Tetragonal SnMoS4 from first principles

SnMoS4 was built from SnMoO4 (I41md; itself a constructed crystal) by replacing O by S.

How was it computed?
We optimised the atoms and lattice with plane-wave r2SCAN in VASP, keeping the symmetry. For comparison we relaxed it with PBEsol (VASP).

Computing times, on virtual CPUs of a shared Intel Xeon server
Method | k-points | One run
r2SCAN (VASP) | 6×6×6 | not given
r2SCAN (GPAW) | 6×6×6 | 9.4 min on 8 CPUs
PBEsol (VASP) | 6×6×6 | not given
mBEEF (VASP) | 6×6×6 | not given
HSE06 (VASP) | 6×6×6 | not given
PBEsol+DMFT (w2dynamics) | 6×6×6 | not given
One run is the wall time to compute the 12-atom cell from scratch, at fixed geometry with those k-points, plus any analysis of its bands, orbitals and charges, which differs between methods. HSE06 (VASP) takes its exact exchange from every second k-point along each axis. DMFT's k-points and times are for primitive cells, which can have fewer atoms, and one run covers its bands and all the iterations of its loop.

A machine-learned potential finds that this structure, once disturbed, distorts and gains at least 35 meV per atom. The formation energy's elemental references include the S8 molecule. The density of states is a broadened average over interpolated bands, and can be 20% or more from the value at the Fermi level itself.

Where are the atoms?
data_SnMoS4
_symmetry_space_group_name_H-M 'I41md'
_symmetry_Int_Tables_number 109
_cell_length_a 8.281
_cell_length_b 8.281
_cell_length_c 7.555
_cell_angle_alpha 90
_cell_angle_beta 90
_cell_angle_gamma 90
loop_
_atom_site_label
_atom_site_fract_x
_atom_site_fract_y
_atom_site_fract_z
S1 0 0.1868 0.0193
S2 0.3067 0 0.2308
Mo1 0 0 0.2495
Sn1 0 0 0.7492

What does the calculation predict?
Property | Method and value
Formation energy (eV/atom) | r2SCAN gives −0.425, PBEsol gives −0.376
Volume per atom (Å³) | r2SCAN gives 21.58, PBEsol gives 21.13
Density of states within 0.4 eV of E_F (states/eV per atom) | r2SCAN gives 0.49, PBEsol gives 0.54

It has no band gap in r2SCAN, and the states at the Fermi level are mainly Mo d and S p. Dynamical mean-field theory (PBEsol+DMFT in w2dynamics; U = 3.7 eV and J = 0.53 eV on Mo d; a static U of 3 eV on S p) describes the paramagnet at 600 K. Such results depend on U and J, and some true Mott insulators stay metals. The paramagnet is a metal whose quasiparticles are damped, so its mass enhancement is rough. It has a mass enhancement of 1.5 and no large unscreened d moment.